Relaxed structures from a DFT study of Ga on P's site at the perfect screw dislocation in InP (F-43m)

They can include metastable forms and reference structures, such as a clean host or a free molecule. Learned potentials proposed many of the starting structures, and made any amorphous part.

The defect in the perfect supercell (GaIn288P287, charge +2, net moment 2 μB), relaxed in r2SCAN:
576
Lattice="21.7031 -20.4618 0 21.7031 20.4618 0 0 0 16.707" pbc="T T T"
P 21.703 -17.901 0.002
In 24.117 -17.05 0.002
P 16.878 -14.49 0.001
P 24.111 -14.493 0.001
In 19.291 -13.638 0.002
In 26.523 -13.644 0.002
P 12.056 -11.082 0
P 19.288 -11.081 0.001
P 26.519 -11.085 0.002
In 14.467 -10.229 0.001
In 21.699 -10.23 0.002
In 28.927 -10.238 0.006
P 14.467 -7.672 0.001
P 21.698 -7.672 0.001
P 28.925 -7.678 0.002
In 9.646 -6.821 0.001
In 16.877 -6.819 0.001
In 24.107 -6.821 0.002
In 31.33 -6.834 0.022
P 9.646 -4.263 0.001
P 16.877 -4.261 0.001
P 24.106 -4.263 0.001
P 31.305 -4.272 0.012
P 38.615 -4.27 0.029
In 4.83 -3.41 0.001
In 12.057 -3.411 0.001
In 19.287 -3.409 0.001
In 26.512 -3.408 0.001
P 4.824 -0.852 0.001
P 12.056 -0.852 0.001
P 19.289 -0.851 0.001
P 26.519 -0.852 0.001
P 33.759 -0.833 0.001
P 41 -0.848 0.004
In 0.013 0.006 0.002
In 7.236 -0.001 0.001
In 14.467 -0.002 0.001
In 21.699 0.001 0.001
In 28.923 0.007 0.003
In 36.181 0.008 0.014
P 7.233 2.558 0.001
P 14.468 2.559 0.001
P 21.701 2.559 0.001
P 28.933 2.561 0.001
P 36.171 2.561 0
In 9.645 3.405 0.002
In 16.879 3.407 0.001
In 24.111 3.412 0.001
In 31.341 3.415 0
In 38.586 3.417 0.005
P 9.643 5.967 0.002
P 16.882 5.969 0.001
P 24.114 5.968 0.001
P 31.348 5.97 0
In 12.054 6.807 0.003
In 19.295 6.816 0.001
In 26.524 6.822 0.001
In 33.758 6.823 0.001
P 12.054 9.376 0.005
P 19.296 9.376 0.003
P 26.526 9.379 0.001
In 14.472 10.192 0.008
In 21.709 10.228 0.001
In 28.937 10.231 0.001
P 14.486 12.777 0.029
P 21.709 12.787 0.002
P 28.938 12.789 0.001
In 16.907 13.63 0.002
In 24.122 13.641 0.002
P 24.12 16.199 0.002
In 19.335 17.061 0.01
In 33.674 -3.376 0.138
In 20.501 -17.047 2.091
P 20.495 -14.491 2.09
P 27.728 -14.495 2.09
In 15.674 -13.637 2.09
In 22.907 -13.64 2.09
P 15.672 -11.081 2.089
P 22.904 -11.083 2.09
P 30.137 -11.087 2.091
In 10.851 -10.23 2.089
In 18.084 -10.229 2.09
In 25.313 -10.233 2.091
P 10.851 -7.673 2.089
P 18.082 -7.671 2.089
P 25.312 -7.675 2.09
P 32.548 -7.681 2.097
In 13.262 -6.82 2.089
In 20.492 -6.819 2.09
In 27.719 -6.826 2.094
In 34.953 -6.835 2.11
P 6.031 -4.264 2.09
P 13.262 -4.262 2.089
P 20.492 -4.261 2.089
P 27.711 -4.267 2.092
P 34.978 -4.272 2.124
In 8.442 -3.411 2.09
In 15.672 -3.41 2.089
In 22.901 -3.409 2.09
In 30.108 -3.403 2.118
In 37.388 -3.397 2.102
P 1.209 -0.851 2.091
P 8.44 -0.853 2.09
P 15.673 -0.851 2.089
P 22.904 -0.852 2.09
P 30.136 -0.85 2.09
P 37.383 -0.846 2.095
In 3.622 0.001 2.09
In 10.851 -0.002 2.09
In 18.083 0 2.089
In 25.312 0.003 2.09
In 32.538 0.014 2.109
In 39.799 0.009 2.094
P 3.616 2.558 2.09
P 10.85 2.557 2.09
P 18.085 2.559 2.089
P 25.317 2.559 2.09
P 32.554 2.566 2.087
P 39.79 2.562 2.09
In 6.028 3.408 2.09
In 13.261 3.405 2.09
In 20.496 3.409 2.09
In 27.725 3.414 2.09
In 34.967 3.416 2.092
P 13.262 5.967 2.091
P 20.498 5.968 2.09
P 27.73 5.969 2.089
P 34.965 5.971 2.088
In 8.435 6.814 2.092
In 15.674 6.809 2.091
In 22.91 6.82 2.09
In 30.14 6.822 2.089
P 15.681 9.374 2.099
P 22.911 9.378 2.09
P 30.143 9.379 2.089
In 10.843 10.219 2.098
In 18.095 10.225 2.091
In 25.322 10.231 2.09
P 18.093 12.785 2.095
P 25.323 12.788 2.09
In 20.508 13.638 2.091
In 27.735 13.641 2.09
P 20.511 16.196 2.1
In 22.925 17.055 2.092
P 21.703 -17.902 4.178
In 24.116 -17.05 4.178
P 16.879 -14.49 4.178
P 24.112 -14.493 4.178
In 19.291 -13.637 4.178
In 26.523 -13.643 4.179
P 12.057 -11.082 4.177
P 19.288 -11.081 4.178
P 26.521 -11.085 4.178
In 14.467 -10.229 4.178
In 21.699 -10.23 4.178
In 28.93 -10.236 4.18
P 14.467 -7.671 4.177
P 21.698 -7.672 4.178
P 28.93 -7.676 4.179
In 9.646 -6.821 4.178
In 16.877 -6.819 4.178
In 24.106 -6.821 4.179
In 31.337 -6.826 4.186
P 9.646 -4.263 4.178
P 16.877 -4.261 4.178
P 24.105 -4.264 4.179
P 31.343 -4.266 4.181
P 38.59 -4.264 4.181
In 4.829 -3.41 4.179
In 12.057 -3.411 4.178
In 19.287 -3.408 4.178
In 26.509 -3.408 4.184
In 33.744 -3.402 4.205
P 4.824 -0.853 4.178
P 12.056 -0.853 4.178
P 19.288 -0.85 4.178
P 26.52 -0.852 4.178
P 40.998 -0.85 4.179
P 33.761 -0.849 4.179
In 0.006 0.004 4.179
In 7.236 -0.001 4.178
In 14.467 -0.002 4.178
In 21.698 0.001 4.178
In 28.926 0.006 4.182
In 36.173 0.009 4.183
P 7.233 2.557 4.178
P 14.467 2.558 4.178
P 21.701 2.559 4.178
P 28.935 2.56 4.177
P 36.172 2.562 4.178
In 9.644 3.406 4.179
In 16.878 3.407 4.178
In 24.111 3.412 4.178
In 31.342 3.415 4.18
In 38.585 3.417 4.179
P 9.643 5.966 4.179
P 16.881 5.968 4.179
P 24.114 5.968 4.178
P 31.349 5.97 4.176
In 12.053 6.813 4.18
In 19.293 6.818 4.178
In 26.524 6.822 4.178
In 33.759 6.824 4.178
P 12.056 9.374 4.181
P 19.295 9.377 4.18
P 26.527 9.378 4.178
In 14.466 10.222 4.183
In 21.708 10.229 4.178
In 28.938 10.231 4.178
P 14.473 12.783 4.184
P 21.707 12.787 4.18
P 28.939 12.788 4.178
In 16.885 13.639 4.18
In 24.12 13.64 4.178
P 24.12 16.198 4.18
In 19.3 17.056 4.181
In 20.5 -17.047 6.266
P 20.496 -14.491 6.266
P 27.729 -14.495 6.266
In 15.674 -13.636 6.266
In 22.907 -13.64 6.266
P 15.673 -11.08 6.266
P 22.905 -11.082 6.266
P 30.139 -11.086 6.266
In 10.851 -10.23 6.266
In 18.084 -10.228 6.266
In 25.315 -10.232 6.266
P 10.851 -7.673 6.266
P 18.082 -7.671 6.266
P 25.314 -7.674 6.266
P 32.552 -7.677 6.267
In 13.262 -6.82 6.266
In 20.492 -6.819 6.266
In 27.721 -6.823 6.267
In 34.962 -6.829 6.267
P 6.032 -4.264 6.266
P 13.262 -4.262 6.266
P 20.491 -4.261 6.266
P 27.723 -4.265 6.266
P 34.976 -4.27 6.266
In 8.443 -3.411 6.266
In 15.672 -3.41 6.266
In 22.899 -3.408 6.267
In 30.127 -3.407 6.267
In 37.385 -3.404 6.266
P 1.208 -0.851 6.266
P 8.44 -0.853 6.266
P 15.672 -0.851 6.266
P 22.905 -0.851 6.266
P 30.14 -0.852 6.266
P 37.381 -0.85 6.266
In 3.621 0.001 6.266
In 10.851 -0.002 6.266
In 18.083 0.001 6.266
In 25.313 0.003 6.266
In 32.545 0.009 6.266
In 39.794 0.007 6.266
P 3.616 2.558 6.266
P 10.85 2.557 6.266
P 18.084 2.56 6.267
P 25.318 2.559 6.266
P 32.554 2.563 6.266
P 39.79 2.562 6.266
In 6.028 3.409 6.266
In 13.261 3.406 6.266
In 20.496 3.41 6.266
In 27.726 3.414 6.266
In 34.965 3.418 6.266
P 13.262 5.966 6.266
P 20.498 5.968 6.266
P 27.731 5.969 6.266
P 34.966 5.972 6.266
In 8.436 6.816 6.266
In 15.673 6.815 6.267
In 22.909 6.82 6.266
In 30.141 6.822 6.266
P 15.677 9.375 6.267
P 22.911 9.377 6.266
P 30.144 9.378 6.266
In 10.845 10.224 6.266
In 18.089 10.228 6.266
In 25.323 10.23 6.266
P 18.09 12.788 6.266
P 25.323 12.788 6.266
In 20.503 13.641 6.266
In 27.735 13.64 6.266
P 20.502 16.198 6.266
In 22.915 17.054 6.266
In 31.337 -6.825 8.348
In 26.51 -3.407 8.35
In 33.745 -3.4 8.326
In 36.173 0.01 8.348
P 21.703 -17.902 8.354
In 24.116 -17.05 8.354
P 16.879 -14.49 8.354
P 24.112 -14.493 8.354
In 19.291 -13.637 8.354
In 26.523 -13.643 8.354
P 12.057 -11.082 8.355
P 19.289 -11.081 8.354
P 26.521 -11.084 8.354
In 14.467 -10.228 8.354
In 21.699 -10.229 8.354
In 28.93 -10.235 8.352
P 14.467 -7.671 8.355
P 21.698 -7.672 8.354
P 28.931 -7.676 8.354
In 9.647 -6.821 8.354
In 16.877 -6.819 8.354
In 24.107 -6.821 8.354
P 9.646 -4.263 8.355
P 16.877 -4.261 8.355
P 24.105 -4.263 8.354
P 31.343 -4.265 8.352
P 38.59 -4.264 8.35
In 4.83 -3.41 8.354
In 12.057 -3.411 8.355
In 19.287 -3.408 8.355
P 4.824 -0.853 8.354
P 12.056 -0.852 8.355
P 19.289 -0.85 8.354
P 26.52 -0.852 8.354
P 40.999 -0.85 8.352
P 33.761 -0.848 8.351
In 0.006 0.004 8.353
In 7.236 -0.001 8.354
In 14.467 -0.001 8.355
In 21.699 0.002 8.355
In 28.926 0.006 8.35
P 7.233 2.557 8.354
P 14.468 2.558 8.355
P 21.702 2.559 8.354
P 28.935 2.56 8.354
P 36.172 2.563 8.353
In 9.644 3.407 8.354
In 16.878 3.408 8.355
In 24.111 3.412 8.354
In 31.342 3.417 8.351
In 38.585 3.417 8.352
P 9.643 5.966 8.354
P 16.881 5.969 8.354
P 24.114 5.968 8.354
P 31.348 5.971 8.355
In 12.054 6.814 8.352
In 19.294 6.818 8.355
In 26.525 6.822 8.354
In 33.76 6.824 8.354
P 12.056 9.375 8.353
P 19.295 9.377 8.353
P 26.527 9.378 8.354
In 14.466 10.224 8.35
In 21.708 10.229 8.354
In 28.938 10.231 8.354
P 14.473 12.784 8.351
P 21.707 12.787 8.352
P 28.939 12.788 8.354
In 16.885 13.64 8.352
In 24.12 13.641 8.354
P 24.121 16.198 8.351
In 19.3 17.056 8.35
In 20.501 -17.046 10.441
P 20.496 -14.49 10.442
P 27.729 -14.495 10.442
In 15.674 -13.636 10.441
In 22.908 -13.639 10.442
P 15.673 -11.08 10.443
P 22.904 -11.082 10.442
P 30.138 -11.087 10.441
In 10.851 -10.23 10.443
In 18.084 -10.228 10.442
In 25.314 -10.232 10.441
P 10.851 -7.673 10.443
P 18.083 -7.671 10.443
P 25.313 -7.674 10.443
P 32.548 -7.68 10.436
In 13.262 -6.82 10.443
In 20.493 -6.819 10.443
In 27.72 -6.825 10.439
In 34.953 -6.831 10.425
P 6.031 -4.263 10.442
P 13.262 -4.262 10.443
P 20.493 -4.261 10.443
P 27.712 -4.267 10.441
P 34.978 -4.269 10.408
In 8.442 -3.411 10.443
In 15.672 -3.41 10.443
In 22.901 -3.408 10.443
In 30.11 -3.402 10.417
In 37.389 -3.396 10.429
P 1.209 -0.851 10.441
P 8.44 -0.852 10.443
P 15.673 -0.851 10.443
P 22.905 -0.851 10.443
P 30.136 -0.849 10.442
P 37.383 -0.845 10.436
In 3.623 0.002 10.442
In 10.851 -0.002 10.443
In 18.083 0 10.443
In 25.312 0.003 10.442
In 32.537 0.018 10.42
In 39.799 0.009 10.437
P 3.617 2.559 10.442
P 10.85 2.558 10.443
P 18.085 2.56 10.443
P 25.318 2.559 10.442
P 32.554 2.569 10.443
P 39.79 2.563 10.441
In 6.029 3.409 10.442
In 13.261 3.406 10.443
In 20.497 3.41 10.443
In 27.726 3.414 10.442
In 34.967 3.417 10.44
P 13.262 5.968 10.442
P 20.498 5.968 10.442
P 27.731 5.97 10.443
P 34.966 5.972 10.443
In 8.435 6.815 10.441
In 15.674 6.811 10.443
In 22.91 6.82 10.443
In 30.14 6.823 10.443
P 15.68 9.377 10.436
P 22.911 9.378 10.442
P 30.143 9.379 10.443
In 10.843 10.22 10.436
In 18.095 10.226 10.442
In 25.323 10.231 10.442
P 18.093 12.786 10.437
P 25.323 12.788 10.442
In 20.509 13.638 10.441
In 27.735 13.641 10.442
P 20.513 16.196 10.43
In 22.926 17.055 10.439
In 33.679 -3.369 12.395
P 21.704 -17.9 12.53
In 24.118 -17.049 12.531
P 16.879 -14.49 12.531
P 24.112 -14.492 12.531
In 19.291 -13.638 12.53
In 26.523 -13.643 12.53
P 12.056 -11.082 12.531
P 19.288 -11.081 12.531
P 26.519 -11.085 12.531
In 14.467 -10.229 12.531
In 21.699 -10.23 12.531
In 28.928 -10.237 12.527
P 14.467 -7.671 12.531
P 21.698 -7.672 12.531
P 28.926 -7.677 12.531
In 9.646 -6.821 12.531
In 16.877 -6.819 12.531
In 24.107 -6.821 12.531
In 31.332 -6.833 12.512
P 9.646 -4.262 12.531
P 16.877 -4.261 12.531
P 24.107 -4.263 12.531
P 31.309 -4.27 12.523
P 38.619 -4.269 12.5
In 4.83 -3.41 12.531
In 12.057 -3.411 12.531
In 19.287 -3.409 12.531
In 26.512 -3.407 12.532
P 4.824 -0.852 12.531
P 12.057 -0.851 12.531
P 19.289 -0.851 12.531
P 26.519 -0.851 12.531
P 33.757 -0.827 12.526
P 41.001 -0.847 12.527
In 0.014 0.007 12.53
In 7.237 -0.001 12.531
In 14.467 -0.001 12.531
In 21.699 0.001 12.531
In 28.924 0.007 12.528
In 36.181 0.009 12.517
P 7.234 2.558 12.531
P 14.468 2.559 12.531
P 21.702 2.559 12.531
P 28.933 2.561 12.531
P 36.172 2.563 12.531
In 9.645 3.406 12.531
In 16.879 3.407 12.532
In 24.111 3.412 12.531
In 31.341 3.416 12.531
In 38.586 3.417 12.527
P 9.643 5.968 12.53
P 16.882 5.969 12.531
P 24.114 5.969 12.531
P 31.348 5.97 12.532
In 12.055 6.809 12.53
In 19.295 6.817 12.531
In 26.524 6.822 12.531
In 33.759 6.824 12.531
P 12.054 9.378 12.528
P 19.296 9.377 12.53
P 26.527 9.379 12.531
In 14.471 10.197 12.527
In 21.71 10.229 12.531
In 28.938 10.232 12.531
P 14.484 12.785 12.509
P 21.709 12.788 12.529
P 28.938 12.789 12.531
In 16.907 13.631 12.531
In 24.122 13.641 12.53
P 24.12 16.199 12.53
In 19.338 17.062 12.521
In 20.505 -17.045 14.62
P 20.495 -14.489 14.619
P 27.728 -14.494 14.62
In 15.674 -13.638 14.619
In 22.908 -13.64 14.62
P 15.672 -11.082 14.619
P 22.904 -11.082 14.62
P 30.13 -11.087 14.62
In 10.85 -10.23 14.619
In 18.083 -10.229 14.62
In 25.314 -10.232 14.62
P 10.851 -7.672 14.62
P 18.082 -7.672 14.619
P 25.313 -7.674 14.62
P 32.522 -7.684 14.621
In 34.964 -7.009 14.626
In 13.262 -6.82 14.62
In 20.492 -6.819 14.62
In 27.72 -6.823 14.62
P 6.031 -4.263 14.62
P 13.262 -4.262 14.62
P 20.492 -4.262 14.62
P 27.72 -4.264 14.62
Ga 34.973 -4.245 14.616
In 8.442 -3.411 14.62
In 15.672 -3.41 14.62
In 22.901 -3.409 14.62
In 30.119 -3.398 14.62
In 37.543 -3.371 14.617
P 1.209 -0.851 14.619
P 8.44 -0.852 14.62
P 15.673 -0.851 14.62
P 22.904 -0.852 14.62
P 30.132 -0.847 14.62
P 37.385 -0.829 14.618
In 3.624 0.002 14.62
In 10.851 -0.002 14.62
In 18.084 0 14.62
In 25.312 0.003 14.62
In 32.534 0.008 14.618
In 39.82 0.018 14.619
P 3.617 2.559 14.62
P 10.851 2.559 14.62
P 18.085 2.559 14.62
P 25.317 2.559 14.62
P 32.553 2.561 14.619
P 39.789 2.57 14.619
In 6.029 3.408 14.62
In 13.262 3.405 14.62
In 20.497 3.409 14.62
In 27.725 3.414 14.619
In 34.965 3.415 14.619
P 13.262 5.969 14.62
P 20.498 5.968 14.62
P 27.73 5.97 14.62
P 34.965 5.97 14.619
In 8.436 6.809 14.62
In 15.676 6.81 14.62
In 22.91 6.82 14.62
In 30.14 6.823 14.619
P 15.68 9.379 14.62
P 22.911 9.378 14.62
P 30.143 9.379 14.62
In 10.841 10.193 14.621
In 18.098 10.222 14.62
In 25.323 10.231 14.62
P 18.098 12.784 14.62
P 25.323 12.789 14.619
In 20.514 13.639 14.62
In 27.735 13.641 14.62
P 20.508 16.198 14.619
In 22.925 17.055 14.62
